Relaxed structures from a DFT study of TaH2Cp2 adsorbed on Si-terminated TaSi2(10-12)

They can include metastable forms and reference structures, such as a clean host or a free molecule. Learned potentials proposed many of the starting structures, and made any amorphous part.

A slab (C10H12Si80Ta37), relaxed in rev-vdW-DF2 with the first 60 atoms held:
139
Lattice="14.3049 0 0 -1.4219 14.2341 0 0 0 25" pbc="T T F"
Si 10.787 1.638 6
Si 6.519 2.264 6.038
Si -0.297 5.197 6
Si 9.74 5.822 6.038
Si 2.923 8.755 6
Si 12.961 9.381 6.038
Si 6.144 12.314 6
Si 1.877 12.939 6.038
Si 13.721 0.529 6.488
Si 2.636 4.087 6.488
Si 5.857 7.646 6.488
Si 9.078 11.204 6.488
Ta 8.317 0.564 6.88
Si 4.068 1.101 6.86
Ta 11.538 4.123 6.88
Si 7.289 4.66 6.86
Ta 0.454 7.681 6.88
Si 10.509 8.218 6.86
Ta 3.675 11.24 6.88
Si -0.575 11.777 6.86
Ta 0.257 3.004 7.31
Ta 3.478 6.563 7.31
Ta 6.698 10.121 7.31
Ta 9.919 13.68 7.31
Ta 1.67 0.107 7.74
Ta 4.891 3.665 7.74
Ta 8.112 7.224 7.74
Ta 11.332 10.782 7.74
Si 9.069 3.049 7.759
Si 12.289 6.607 7.759
Si 1.205 10.166 7.759
Si 4.426 13.724 7.759
Si 12.182 1.921 8.132
Si 1.098 5.48 8.132
Si 4.319 9.038 8.132
Si 7.539 12.597 8.132
Si 6.761 2.045 8.581
Si 2.493 2.671 8.62
Si 9.981 5.604 8.581
Si 5.714 6.229 8.62
Si 13.202 9.162 8.581
Si 8.935 9.788 8.62
Si 2.118 12.721 8.581
Si 12.156 13.346 8.62
Si 9.695 0.936 9.069
Si 12.915 4.494 9.069
Si 1.831 8.053 9.069
Si 5.052 11.611 9.069
Si 0.042 1.508 9.442
Si 3.263 5.067 9.442
Si 6.483 8.625 9.442
Si 9.704 12.184 9.442
Ta 4.291 0.971 9.461
Ta 7.512 4.53 9.461
Ta 10.733 8.088 9.461
Ta -0.351 11.647 9.461
Ta 10.536 3.411 9.891
Ta -0.548 6.97 9.891
Ta 2.672 10.528 9.891
Ta 5.893 14.087 9.891
Ta 11.951 0.519 10.302
Si 5.046 3.445 10.311
Ta 0.868 4.077 10.305
Si 8.264 6.998 10.307
Ta 4.086 7.631 10.297
Si 11.493 10.561 10.307
Ta 7.307 11.194 10.295
Si 0.405 14.126 10.308
Si 8.178 2.331 10.695
Si 11.399 5.886 10.691
Si 0.322 9.415 10.724
Si 3.545 13.01 10.688
Si 2.706 2.458 11.248
Si 12.779 3.086 11.177
Si 1.69 6.662 11.183
Si 9.134 9.568 11.22
Si 4.919 10.19 11.153
Si 12.363 13.138 11.249
Si 8.136 13.763 11.173
Si 5.925 6.016 11.255
Si 5.647 1.364 11.714
Si 8.867 4.92 11.712
Si 12.109 8.48 11.73
Si 1.008 12.066 11.713
Ta 0.285 1.413 12.02
Ta 3.507 4.97 12.016
Ta 6.732 8.528 12.023
Ta 9.943 12.088 12.022
Si 10.407 1.922 12.204
Si 13.634 5.481 12.199
Si 2.534 9.053 12.218
Si 5.774 12.605 12.208
Ta 3.321 0.234 12.386
Ta 6.543 3.791 12.384
Ta 9.766 7.348 12.369
Ta 12.988 10.919 12.366
Ta 7.913 0.92 12.836
Ta 11.129 4.468 12.831
Ta 3.289 11.61 12.806
Si 12.225 0.253 12.945
Si 1.144 3.784 12.948
Si 4.367 7.403 12.922
Si 7.579 10.949 12.933
Ta 0.056 8.045 12.966
Si 4.147 2.679 13.237
Si 7.371 6.226 13.24
Si 10.542 9.798 13.19
Si -0.509 13.358 13.235
Si 4.987 9.846 13.549
Si 12.722 2.612 13.576
Si 8.867 3.308 13.611
Si 1.661 6.125 13.552
Si 12.061 6.823 13.581
Si 8.103 13.317 13.575
Si 4.231 13.985 13.612
Si 1.027 10.467 13.661
H -0.114 8.298 15.017
H 2.984 8.472 14.999
H 12.275 11.284 15
H 11.768 8.72 15.711
H 1.027 11.248 15.719
C 12.587 10.794 15.92
C 2.56 8.698 15.974
Ta 0.4 9.674 16.183
C 12.294 9.459 16.311
H 3.326 10.758 16.372
H 1.444 6.812 16.467
C 2.753 9.898 16.709
C 1.755 7.812 16.758
C -1.017 11.435 16.985
H -0.692 12.472 16.995
C 12.817 9.263 17.612
C 2.052 9.773 17.935
C 1.452 8.479 17.973
C -0.887 10.489 18.035
H 12.751 8.344 18.189
H 1.998 10.531 18.711
H 0.859 8.077 18.789
H -0.416 10.668 18.997

A slab (C10H12Si80Ta37), relaxed in rev-vdW-DF2 with the first 60 atoms held:
139
Lattice="14.3049 0 0 -1.4219 14.2341 0 0 0 25" pbc="T T F"
Si 10.787 1.638 6
Si 6.519 2.264 6.038
Si -0.297 5.197 6
Si 9.74 5.822 6.038
Si 2.923 8.755 6
Si 12.961 9.381 6.038
Si 6.144 12.314 6
Si 1.877 12.939 6.038
Si 13.721 0.529 6.488
Si 2.636 4.087 6.488
Si 5.857 7.646 6.488
Si 9.078 11.204 6.488
Ta 8.317 0.564 6.88
Si 4.068 1.101 6.86
Ta 11.538 4.123 6.88
Si 7.289 4.66 6.86
Ta 0.454 7.681 6.88
Si 10.509 8.218 6.86
Ta 3.675 11.24 6.88
Si -0.575 11.777 6.86
Ta 0.257 3.004 7.31
Ta 3.478 6.563 7.31
Ta 6.698 10.121 7.31
Ta 9.919 13.68 7.31
Ta 1.67 0.107 7.74
Ta 4.891 3.665 7.74
Ta 8.112 7.224 7.74
Ta 11.332 10.782 7.74
Si 9.069 3.049 7.759
Si 12.289 6.607 7.759
Si 1.205 10.166 7.759
Si 4.426 13.724 7.759
Si 12.182 1.921 8.132
Si 1.098 5.48 8.132
Si 4.319 9.038 8.132
Si 7.539 12.597 8.132
Si 6.761 2.045 8.581
Si 2.493 2.671 8.62
Si 9.981 5.604 8.581
Si 5.714 6.229 8.62
Si 13.202 9.162 8.581
Si 8.935 9.788 8.62
Si 2.118 12.721 8.581
Si 12.156 13.346 8.62
Si 9.695 0.936 9.069
Si 12.915 4.494 9.069
Si 1.831 8.053 9.069
Si 5.052 11.611 9.069
Si 0.042 1.508 9.442
Si 3.263 5.067 9.442
Si 6.483 8.625 9.442
Si 9.704 12.184 9.442
Ta 4.291 0.971 9.461
Ta 7.512 4.53 9.461
Ta 10.733 8.088 9.461
Ta -0.351 11.647 9.461
Ta 10.536 3.411 9.891
Ta -0.548 6.97 9.891
Ta 2.672 10.528 9.891
Ta 5.893 14.087 9.891
Ta 11.944 0.514 10.296
Si 5.047 3.447 10.31
Ta 0.869 4.076 10.295
Si 8.262 7.011 10.311
Ta 4.086 7.633 10.3
Si 11.488 10.56 10.311
Ta 7.31 11.2 10.309
Si 0.399 14.117 10.304
Si 8.184 2.315 10.725
Si 11.403 5.884 10.692
Si 0.313 9.447 10.695
Si 3.536 13.004 10.693
Si 12.778 3.069 11.141
Si 2.701 2.46 11.249
Si 5.923 6.013 11.246
Si 1.695 6.642 11.172
Si 4.917 10.202 11.173
Si 8.132 13.794 11.212
Si 9.149 9.574 11.25
Si 12.364 13.133 11.255
Si 5.673 1.363 11.703
Si 8.873 4.934 11.687
Si 12.087 8.48 11.712
Si 1 12.039 11.712
Ta 0.289 1.41 12.021
Ta 3.503 4.964 12.027
Ta 6.724 8.519 12.026
Ta 9.949 12.086 12.014
Si 10.397 1.929 12.211
Si 13.63 5.49 12.205
Si 2.537 9.038 12.195
Si 5.768 12.595 12.204
Ta 3.312 0.234 12.367
Ta 6.539 3.795 12.386
Ta 9.763 7.35 12.384
Ta 12.981 10.907 12.386
Ta 11.135 4.486 12.831
Ta 0.046 8.033 12.836
Ta 3.262 11.579 12.824
Si 12.229 0.295 12.906
Si 1.133 3.844 12.931
Si 4.362 7.346 12.944
Si 7.58 10.914 12.925
Ta 7.914 0.913 12.962
Si 4.165 2.656 13.229
Si 7.363 6.223 13.234
Si 10.59 9.79 13.242
Si -0.495 13.341 13.241
Si 12.918 2.805 13.536
Si 8.848 3.379 13.597
Si 1.677 6.217 13.578
Si 12.084 6.878 13.616
Si 4.814 9.685 13.558
Si 1.002 10.426 13.613
Si 8.144 13.192 13.632
Si 4.166 13.996 13.556
H 10.812 1.925 14.89
H 5.553 12.032 14.967
H 8.033 0.835 15.084
H 8.768 12.746 15.5
C 10.648 1.483 15.866
C 5.925 12.36 15.934
H 10.769 14.099 15.947
Ta 7.657 13.955 16.167
C 11.385 0.411 16.431
H 7.517 10.845 16.372
H 4.593 14.101 16.417
H 8.991 2.755 16.682
C 6.944 11.713 16.69
C 5.399 13.435 16.714
C 9.681 1.926 16.82
C 10.861 0.162 17.727
C 7.069 12.402 17.923
C 6.109 13.457 17.941
C 9.829 1.115 17.975
H 9.79 13.633 18.416
H 7.77 12.16 18.718
H 5.937 14.151 18.758
H 9.259 1.205 18.895

A slab (C10H12Si80Ta37), relaxed in rev-vdW-DF2 with the first 60 atoms held:
139
Lattice="14.3049 0 0 -1.4219 14.2341 0 0 0 25" pbc="T T F"
Si 10.787 1.638 6
Si 6.519 2.264 6.038
Si -0.297 5.197 6
Si 9.74 5.822 6.038
Si 2.923 8.755 6
Si 12.961 9.381 6.038
Si 6.144 12.314 6
Si 1.877 12.939 6.038
Si 13.721 0.529 6.488
Si 2.636 4.087 6.488
Si 5.857 7.646 6.488
Si 9.078 11.204 6.488
Ta 8.317 0.564 6.88
Si 4.068 1.101 6.86
Ta 11.538 4.123 6.88
Si 7.289 4.66 6.86
Ta 0.454 7.681 6.88
Si 10.509 8.218 6.86
Ta 3.675 11.24 6.88
Si -0.575 11.777 6.86
Ta 0.257 3.004 7.31
Ta 3.478 6.563 7.31
Ta 6.698 10.121 7.31
Ta 9.919 13.68 7.31
Ta 1.67 0.107 7.74
Ta 4.891 3.665 7.74
Ta 8.112 7.224 7.74
Ta 11.332 10.782 7.74
Si 9.069 3.049 7.759
Si 12.289 6.607 7.759
Si 1.205 10.166 7.759
Si 4.426 13.724 7.759
Si 12.182 1.921 8.132
Si 1.098 5.48 8.132
Si 4.319 9.038 8.132
Si 7.539 12.597 8.132
Si 6.761 2.045 8.581
Si 2.493 2.671 8.62
Si 9.981 5.604 8.581
Si 5.714 6.229 8.62
Si 13.202 9.162 8.581
Si 8.935 9.788 8.62
Si 2.118 12.721 8.581
Si 12.156 13.346 8.62
Si 9.695 0.936 9.069
Si 12.915 4.494 9.069
Si 1.831 8.053 9.069
Si 5.052 11.611 9.069
Si 0.042 1.508 9.442
Si 3.263 5.067 9.442
Si 6.483 8.625 9.442
Si 9.704 12.184 9.442
Ta 4.291 0.971 9.461
Ta 7.512 4.53 9.461
Ta 10.733 8.088 9.461
Ta -0.351 11.647 9.461
Ta 10.536 3.411 9.891
Ta -0.548 6.97 9.891
Ta 2.672 10.528 9.891
Ta 5.893 14.087 9.891
Ta 11.95 0.519 10.301
Si 5.046 3.445 10.311
Ta 0.868 4.077 10.305
Si 8.264 6.998 10.307
Ta 4.086 7.631 10.298
Si 11.493 10.561 10.307
Ta 7.306 11.194 10.295
Si 0.406 14.126 10.308
Si 8.177 2.331 10.694
Si 11.399 5.886 10.691
Si 0.321 9.415 10.724
Si 3.545 13.009 10.688
Si 2.706 2.458 11.248
Si 12.779 3.086 11.177
Si 1.69 6.662 11.183
Si 9.133 9.567 11.219
Si 4.919 10.19 11.154
Si 12.362 13.139 11.248
Si 8.136 13.764 11.173
Si 5.925 6.016 11.255
Si 5.647 1.364 11.713
Si 8.867 4.921 11.712
Si 12.109 8.48 11.73
Si 1.008 12.065 11.713
Ta 0.285 1.413 12.02
Ta 3.507 4.97 12.016
Ta 6.731 8.528 12.023
Ta 9.943 12.088 12.021
Si 10.406 1.922 12.204
Si 13.635 5.481 12.199
Si 2.532 9.054 12.218
Si 5.774 12.605 12.208
Ta 3.321 0.234 12.386
Ta 6.543 3.791 12.384
Ta 9.766 7.349 12.369
Ta 12.987 10.92 12.366
Ta 7.912 0.92 12.836
Ta 11.129 4.467 12.83
Ta 3.288 11.61 12.808
Si 12.224 0.254 12.945
Si 1.144 3.786 12.948
Si 4.364 7.404 12.923
Si 7.579 10.949 12.933
Ta 0.055 8.046 12.965
Si 4.147 2.679 13.237
Si 7.371 6.226 13.24
Si 10.54 9.801 13.186
Si -0.509 13.36 13.234
Si 12.722 2.612 13.576
Si 8.867 3.308 13.611
Si 1.663 6.127 13.551
Si 12.06 6.82 13.579
Si 4.982 9.843 13.551
Si 8.102 13.316 13.576
Si 4.231 13.986 13.612
Si 1.024 10.469 13.664
H -0.126 8.294 15.01
H 2.977 8.492 15.01
H 12.29 11.353 15.026
H 11.739 8.769 15.625
H 1.002 11.246 15.726
C 12.575 10.822 15.932
C 2.543 8.708 15.982
Ta 0.377 9.669 16.181
C 12.262 9.477 16.263
H 3.292 10.77 16.405
H 1.434 6.811 16.45
C 2.722 9.903 16.729
C 1.737 7.811 16.753
C -1.035 11.409 17.034
H -0.698 12.439 17.095
C 12.765 9.217 17.561
C 2.011 9.762 17.948
C 1.419 8.465 17.97
C -0.934 10.418 18.045
H 12.681 8.274 18.096
H 1.945 10.515 18.73
H 0.819 8.053 18.776
H -0.477 10.549 19.021

A slab (C10H12Si80Ta37), relaxed in rev-vdW-DF2 with the first 60 atoms held:
139
Lattice="14.3049 0 0 -1.4219 14.2341 0 0 0 25" pbc="T T F"
Si 10.787 1.638 6
Si 6.519 2.264 6.038
Si -0.297 5.197 6
Si 9.74 5.822 6.038
Si 2.923 8.755 6
Si 12.961 9.381 6.038
Si 6.144 12.314 6
Si 1.877 12.939 6.038
Si 13.721 0.529 6.488
Si 2.636 4.087 6.488
Si 5.857 7.646 6.488
Si 9.078 11.204 6.488
Ta 8.317 0.564 6.88
Si 4.068 1.101 6.86
Ta 11.538 4.123 6.88
Si 7.289 4.66 6.86
Ta 0.454 7.681 6.88
Si 10.509 8.218 6.86
Ta 3.675 11.24 6.88
Si -0.575 11.777 6.86
Ta 0.257 3.004 7.31
Ta 3.478 6.563 7.31
Ta 6.698 10.121 7.31
Ta 9.919 13.68 7.31
Ta 1.67 0.107 7.74
Ta 4.891 3.665 7.74
Ta 8.112 7.224 7.74
Ta 11.332 10.782 7.74
Si 9.069 3.049 7.759
Si 12.289 6.607 7.759
Si 1.205 10.166 7.759
Si 4.426 13.724 7.759
Si 12.182 1.921 8.132
Si 1.098 5.48 8.132
Si 4.319 9.038 8.132
Si 7.539 12.597 8.132
Si 6.761 2.045 8.581
Si 2.493 2.671 8.62
Si 9.981 5.604 8.581
Si 5.714 6.229 8.62
Si 13.202 9.162 8.581
Si 8.935 9.788 8.62
Si 2.118 12.721 8.581
Si 12.156 13.346 8.62
Si 9.695 0.936 9.069
Si 12.915 4.494 9.069
Si 1.831 8.053 9.069
Si 5.052 11.611 9.069
Si 0.042 1.508 9.442
Si 3.263 5.067 9.442
Si 6.483 8.625 9.442
Si 9.704 12.184 9.442
Ta 4.291 0.971 9.461
Ta 7.512 4.53 9.461
Ta 10.733 8.088 9.461
Ta -0.351 11.647 9.461
Ta 10.536 3.411 9.891
Ta -0.548 6.97 9.891
Ta 2.672 10.528 9.891
Ta 5.893 14.087 9.891
Ta 11.948 0.52 10.302
Si 5.047 3.438 10.304
Ta 0.861 4.077 10.3
Si 8.265 7.011 10.31
Ta 4.085 7.638 10.302
Si 11.49 10.558 10.308
Ta 7.309 11.195 10.298
Si 0.399 14.114 10.308
Si 8.179 2.315 10.725
Si 11.402 5.888 10.693
Si 0.315 9.444 10.695
Si 3.543 12.998 10.698
Si 2.684 2.445 11.206
Si 12.779 3.085 11.172
Si 5.92 6.022 11.243
Si 1.692 6.647 11.175
Si 4.918 10.205 11.181
Si 8.127 13.754 11.151
Si 9.141 9.574 11.259
Si 12.364 13.133 11.252
Si 8.875 4.935 11.69
Si 12.091 8.478 11.708
Si 1.002 12.034 11.705
Si 5.677 1.35 11.751
Ta 0.285 1.41 12.023
Ta 3.501 4.969 12.017
Ta 6.723 8.525 12.021
Ta 9.956 12.08 12.011
Si 10.399 1.926 12.208
Si 13.625 5.486 12.207
Si 2.537 9.035 12.209
Si 5.737 12.627 12.229
Ta 3.316 0.231 12.376
Ta 6.547 3.801 12.353
Ta 9.763 7.349 12.384
Ta 12.981 10.907 12.381
Ta 11.13 4.476 12.83
Ta 0.044 8.03 12.837
Ta 3.258 11.581 12.819
Si 12.227 0.278 12.935
Si 1.138 3.818 12.941
Si 4.362 7.353 12.949
Si 7.568 10.949 12.921
Ta 7.927 0.916 12.96
Si 4.06 2.683 13.174
Si 7.359 6.222 13.23
Si 10.604 9.783 13.233
Si -0.481 13.344 13.232
Si 8.251 13.371 13.517
Si 12.769 2.661 13.577
Si 8.871 3.368 13.598
Si 1.653 6.187 13.576
Si 12.087 6.877 13.616
Si 4.815 9.694 13.572
Si 1 10.429 13.613
Si 4.128 13.957 13.723
H 7.914 0.952 15.038
H 6 3.263 14.968
H 6.035 12.006 14.958
H 3.548 14.141 15.688
C 6.013 2.776 15.938
C 5.918 12.465 15.936
Ta 6.561 0.453 16.21
H 3.9 2.087 16.167
H 7.922 13.414 16.305
H 3.835 11.859 16.483
C 4.9 2.182 16.583
H 8.136 3.091 16.588
C 6.919 13.187 16.657
C 7.147 2.695 16.803
C 4.757 12.366 16.758
C 5.338 1.713 17.851
C 6.367 13.535 17.917
C 6.716 2.057 17.994
C 5.031 13.04 17.974
H 4.719 1.212 18.589
H 6.886 14.07 18.706
H 4.341 13.153 18.806
H 7.328 1.87 18.871
